Relaxed crystal structures

Sc4Hf2C5 (C2/m), relaxed in r2SCAN:
{"group": "C2/m", "cell": {"a": 5.789, "b": 10.086, "c": 5.764, "beta": 110.7}, "sites": [["Hf", "4i", 0.2241, 0, 0.2778], ["Sc", "8j", 0.2645, 0.3156, 0.2578], ["C", "4g", 0, 0.1615, 0], ["C", "2c", 0, 0, 0.5], ["C", "4h", 0, 0.3431, 0.5]]}

Sc4Hf2C5 (C2/m), relaxed in PBEsol:
{"group": "C2/m", "cell": {"a": 5.715, "b": 9.994, "c": 5.697, "beta": 110.66}, "sites": [["Hf", "4i", 0.2273, 0, 0.2739], ["Sc", "8j", 0.2614, 0.3188, 0.2572], ["C", "4g", 0, 0.1615, 0], ["C", "2c", 0, 0, 0.5], ["C", "4h", 0, 0.3424, 0.5]]}

Sc3Hf3C5 (C2/m), relaxed in r2SCAN:
{"group": "C2/m", "cell": {"a": 5.763, "b": 9.954, "c": 11.488, "beta": 109.74}, "sites": [["Sc", "4i", 0.2404, 0, 0.8864], ["Sc", "8j", 0.2645, 0.3247, 0.8839], ["Hf", "4i", 0.2301, 0, 0.383], ["Hf", "8j", 0.2637, 0.3197, 0.3747], ["C", "2a", 0, 0, 0], ["C", "4g", 0, 0.3354, 0], ["C", "2c", 0, 0, 0.5], ["C", "4h", 0, 0.3349, 0.5], ["C", "8j", 0.0074, 0.1671, 0.2604]]}

Lu4Hf2C5 (C2/m), relaxed in r2SCAN:
{"group": "C2/m", "cell": {"a": 5.97, "b": 10.326, "c": 5.956, "beta": 111.53}, "sites": [["Hf", "4i", 0.2222, 0, 0.2809], ["Lu", "8j", 0.2597, 0.3191, 0.2547], ["C", "4g", 0, 0.1565, 0], ["C", "2c", 0, 0, 0.5], ["C", "4h", 0, 0.3459, 0.5]]}

Sc6Hf15C19 (P-3), relaxed in r2SCAN:
{"group": "P-3", "cell": {"a": 8.729, "c": 8.081}, "sites": [["Sc", "6g", 0.1912, 0.2329, 0.1655], ["Hf", "6g", 0.4644, 0.0831, 0.1557], ["Hf", "6g", 0.1278, 0.4157, 0.4908], ["Hf", "2d", "1/3", "2/3", 0.1696], ["Hf", "1b", 0, 0, 0.5], ["C", "1a", 0, 0, 0], ["C", "6g", 0.1424, 0.4357, -0.0024], ["C", "6g", 0.8064, 0.7555, 0.3389], ["C", "6g", 0.519, 0.9053, 0.3372]]}

Sc4Hf4C7 (P2/m), relaxed in r2SCAN:
{"group": "P2/m", "cell": {"a": 5.709, "b": 3.295, "c": 10.995, "beta": 100.11}, "sites": [["Sc", "2m", 0.3599, 0, 0.1384], ["Sc", "2n", 0.8888, 0.5, 0.1301], ["Hf", "2m", 0.1242, 0, 0.3772], ["Hf", "2n", 0.6242, 0.5, 0.3741], ["C", "1a", 0, 0, 0], ["C", "2m", 0.7452, 0, 0.2513], ["C", "2n", 0.2515, 0.5, 0.2554], ["C", "1g", 0.5, 0, 0.5], ["C", "1f", 0, 0.5, 0.5]]}

Sc3Hf7C9 (R-3m), relaxed in r2SCAN:
{"group": "R-3m", "cell": {"a": 6.575, "c": 40.304}, "sites": [["Sc", "18h", 0.1603, 0.8397, 0.0317], ["Hf", "6c", 0, 0, 0.3], ["Hf", "6c", 0, 0, 0.0997], ["Hf", "18h", 0.505, 0.495, 0.1009], ["Hf", "3b", 0, 0, 0.5], ["Hf", "9d", 0.5, 0, 0.5], ["C", "3a", 0, 0, 0], ["C", "9e", 0.5, 0, 0], ["C", "18h", 0.8305, 0.1695, 0.0678], ["C", "6c", 0, 0, 0.2001], ["C", "18h", 0.1669, 0.8331, 0.1332]]}

Sc3Hf11C13 (R-3m), relaxed in PBEsol:
{"group": "R-3m", "cell": {"a": 6.522, "c": 55.916}, "sites": [["Sc", "18h", 0.8395, 0.1605, 0.0228], ["Hf", "6c", 0, 0, 0.3573], ["Hf", "6c", 0, 0, 0.0714], ["Hf", "18h", 0.4953, 0.5047, 0.0722], ["Hf", "6c", 0, 0, 0.2143], ["Hf", "18h", 0.1659, 0.8341, 0.1195], ["Hf", "3b", 0, 0, 0.5], ["Hf", "9d", 0.5, 0, 0.5], ["C", "3a", 0, 0, 0], ["C", "9e", 0.5, 0, 0], ["C", "18h", 0.169, 0.831, 0.0483], ["C", "6c", 0, 0, 0.4284], ["C", "18h", 0.8328, 0.1672, 0.0951], ["C", "6c", 0, 0, 0.1428], ["C", "18h", 0.4999, 0.5001, 0.1429]]}

Sc3Hf11C13 (R-3m), relaxed in r2SCAN:
{"group": "R-3m", "cell": {"a": 6.578, "c": 56.364}, "sites": [["Sc", "18h", 0.8404, 0.1596, 0.0225], ["Hf", "6c", 0, 0, 0.3571], ["Hf", "6c", 0, 0, 0.0713], ["Hf", "18h", 0.4932, 0.5068, 0.0725], ["Hf", "6c", 0, 0, 0.2144], ["Hf", "18h", 0.1656, 0.8344, 0.1197], ["Hf", "3b", 0, 0, 0.5], ["Hf", "9d", 0.5, 0, 0.5], ["C", "3a", 0, 0, 0], ["C", "9e", 0.5, 0, 0], ["C", "18h", 0.1694, 0.8306, 0.0486], ["C", "6c", 0, 0, 0.4285], ["C", "18h", 0.8323, 0.1677, 0.0951], ["C", "6c", 0, 0, 0.1427], ["C", "18h", 0.4997, 0.5003, 0.1429]]}

Sc3Hf11C13 (R3m), relaxed in r2SCAN:
{"group": "R3m", "cell": {"a": 3.291, "c": 113.273}, "sites": [["Sc", "3a", 0, 0, 0.68], ["Sc", "3a", 0, 0, 0.0356], ["Sc", "3a", 0, 0, 0.318], ["Hf", "3a", 0, 0, 0.3924], ["Hf", "3a", 0, 0, 0.7496], ["Hf", "3a", 0, 0, 0.1066], ["Hf", "3a", 0, 0, 0.4636], ["Hf", "3a", 0, 0, 0.8205], ["Hf", "3a", 0, 0, 0.1775], ["Hf", "3a", 0, 0, 0.5345], ["Hf", "3a", 0, 0, 0.8914], ["Hf", "3a", 0, 0, 0.2484], ["Hf", "3a", 0, 0, 0.6052], ["Hf", "3a", 0, 0, 0.962], ["C", "3a", 0, 0, 0.356], ["C", "3a", 0, 0, 0.7145], ["C", "3a", 0, 0, 0.0713], ["C", "3a", 0, 0, 0.4282], ["C", "3a", 0, 0, 0.7851], ["C", "3a", 0, 0, 0.1421], ["C", "3a", 0, 0, 0.4991], ["C", "3a", 0, 0, 0.856], ["C", "3a", 0, 0, 0.213], ["C", "3a", 0, 0, 0.5699], ["C", "3a", 0, 0, 0.9269], ["C", "3a", 0, 0, 0.2839], ["C", "3a", 0, 0, 0.6411]]}

Sc3Hf11C13 (P2/m), relaxed in r2SCAN:
{"group": "P2/m", "cell": {"a": 5.699, "b": 3.291, "c": 37.953, "beta": 92.86}, "sites": [["Sc", "2m", 0.6831, 0, 0.045], ["Sc", "2n", 0.18, 0.5, 0.0458], ["Sc", "2m", 0.0377, 0, 0.1121], ["Hf", "2n", 0.5376, 0.5, 0.1125], ["Hf", "2m", 0.393, 0, 0.1822], ["Hf", "2n", 0.8959, 0.5, 0.182], ["Hf", "2m", 0.751, 0, 0.2528], ["Hf", "2n", 0.2514, 0.5, 0.253], ["Hf", "2m", 0.1078, 0, 0.3235], ["Hf", "2n", 0.6082, 0.5, 0.3235], ["Hf", "2m", 0.4647, 0, 0.3941], ["Hf", "2n", 0.9649, 0.5, 0.3941], ["Hf", "2m", 0.8216, 0, 0.4647], ["Hf", "2n", 0.3216, 0.5, 0.4647], ["C", "2m", 0.3618, 0, 0.0746], ["C", "2n", 0.8537, 0.5, 0.0735], ["C", "2m", 0.7129, 0, 0.1469], ["C", "2n", 0.2205, 0.5, 0.1476], ["C", "2m", 0.0723, 0, 0.2176], ["C", "2n", 0.574, 0.5, 0.2179], ["C", "2m", 0.4293, 0, 0.2882], ["C", "2n", 0.93, 0.5, 0.2883], ["C", "2m", 0.7862, 0, 0.3588], ["C", "2n", 0.2865, 0.5, 0.3588], ["C", "2m", 0.1431, 0, 0.4294], ["C", "2n", 0.6432, 0.5, 0.4294], ["C", "1g", 0.5, 0, 0.5], ["C", "1f", 0, 0.5, 0.5]]}
